Relaxed structures: Si0.28125Ge0.6875Sn0.03125/Si0.71875Ge0.28125 on Si0.75Ge0.25(001)

Each layer is strained to the substrate's lattice, and an alloy is one quasirandom cell.

Bulk Si0.28125Ge0.6875Sn0.03125, strained in its (001) plane (22 Ge, 9 Si and 1 Sn atoms), relaxed in r2SCAN+rVV10:
32
Lattice="7.7584 0 0 0 7.7584 0 0 0 11.4064" pbc="T T T"
Ge 7.661 0 0.632
Si 3.98 7.751 0.628
Ge 3.887 3.887 0.714
Ge 7.752 3.878 0.713
Sn 1.964 0.001 2.113
Ge 5.792 7.73 2.143
Ge 1.94 3.88 2.165
Ge 5.82 3.905 2.187
Ge 5.789 1.922 3.594
Si 5.838 5.835 3.594
Ge 1.97 2.008 3.677
Ge 1.911 5.753 3.676
Si 3.898 1.922 5.047
Ge 7.74 1.919 5.044
Ge 3.921 5.837 5.024
Si 7.713 5.841 5.021
Si 3.868 0.019 6.426
Ge 3.909 3.857 6.42
Ge 7.727 3.911 6.422
Si 0.01 7.73 6.426
Ge 5.819 0 7.834
Ge 1.943 3.883 7.826
Si 1.94 7.754 7.78
Ge 5.814 3.88 7.881
Ge 1.941 1.902 9.229
Si 5.819 1.945 9.233
Si 5.812 5.814 9.233
Ge 1.949 5.856 9.229
Ge 7.718 1.951 10.639
Ge 7.724 5.807 10.635
Ge 3.923 1.926 10.662
Ge 3.919 5.832 10.656

A superlattice of the two layers (44 Ge, 50 Si and 2 Sn atoms), relaxed in r2SCAN:
96
Lattice="7.7584 0 0 0 7.7584 0 0 0 33.5705" pbc="T T T"
Ge 7.666 0.008 0.597
Si 3.976 7.756 0.6
Ge 3.885 3.884 0.716
Ge 7.755 3.872 0.721
Sn 1.962 0.009 2.103
Ge 5.794 7.73 2.118
Ge 1.941 3.873 2.176
Ge 5.819 3.905 2.188
Ge 5.788 1.916 3.585
Si 5.838 5.841 3.583
Ge 1.972 2.004 3.685
Ge 1.91 5.757 3.668
Si 3.903 1.919 5.046
Ge 7.736 1.916 5.041
Ge 3.921 5.841 5.015
Si 7.711 5.844 5.014
Si 3.869 0.018 6.423
Ge 3.91 3.859 6.413
Ge 7.725 3.912 6.416
Si 0.008 7.729 6.424
Ge 1.943 3.883 7.823
Si 1.94 7.754 7.774
Ge 5.817 7.758 7.831
Ge 5.813 3.881 7.881
Ge 1.941 1.898 9.227
Si 5.817 1.942 9.231
Si 5.811 5.817 9.233
Ge 1.95 5.86 9.227
Ge 7.717 1.944 10.637
Ge 7.722 5.814 10.632
Ge 3.922 1.922 10.665
Ge 3.919 5.837 10.658
Si 3.981 7.75 12.046
Ge 7.658 0 12.05
Ge 3.885 3.889 12.116
Ge 7.753 3.879 12.103
Sn 1.965 7.757 13.537
Ge 1.932 3.884 13.558
Ge 5.825 3.906 13.576
Ge 5.79 7.73 13.57
Ge 5.792 1.941 15.003
Si 5.841 5.816 15.004
Ge 1.966 2.024 15.081
Ge 1.905 5.738 15.092
Si 3.894 1.983 16.445
Ge 3.924 5.776 16.429
Si 7.707 5.807 16.446
Ge 7.741 1.949 16.458
Ge 3.878 0.026 17.817
Si 3.906 3.855 17.841
Si 7.727 3.903 17.828
Si 7.754 7.734 17.816
Si 1.933 3.883 19.145
Si 5.842 0.025 19.183
Si 5.821 3.854 19.195
Si 1.912 7.753 19.192
Si 1.928 1.957 20.515
Si 1.937 5.8 20.522
Si 5.829 1.937 20.555
Ge 5.819 5.822 20.552
Si 0.012 1.966 21.891
Si 3.866 1.962 21.873
Si 0.034 5.792 21.905
Si 3.844 5.795 21.895
Si 3.889 3.879 23.25
Ge 0.045 0.002 23.264
Ge 3.835 0 23.253
Si 7.75 3.877 23.26
Si 5.819 3.885 24.6
Ge 1.941 3.88 24.652
Si 1.945 7.757 24.702
Ge 5.815 7.753 24.651
Si 1.961 1.926 26.03
Ge 5.798 1.98 26.033
Si 1.938 5.832 26.054
Ge 5.823 5.778 26.058
Ge 0.037 1.943 27.432
Si 3.847 1.966 27.407
Si 0.032 5.814 27.439
Si 3.85 5.793 27.414
Ge 3.872 0.003 28.782
Si 0.03 3.899 28.804
Si 3.85 3.876 28.772
Si 0.01 7.738 28.806
Si 5.841 0.018 30.146
Si 5.811 3.858 30.075
Si 1.95 3.881 30.178
Si 1.921 7.756 30.184
Si 1.944 1.941 31.532
Si 5.819 1.97 31.467
Si 1.946 5.817 31.532
Ge 5.818 5.785 31.478
Si 7.733 1.97 32.835
Si 3.91 1.94 32.859
Si 0.005 5.791 32.862
Si 3.88 5.82 32.874
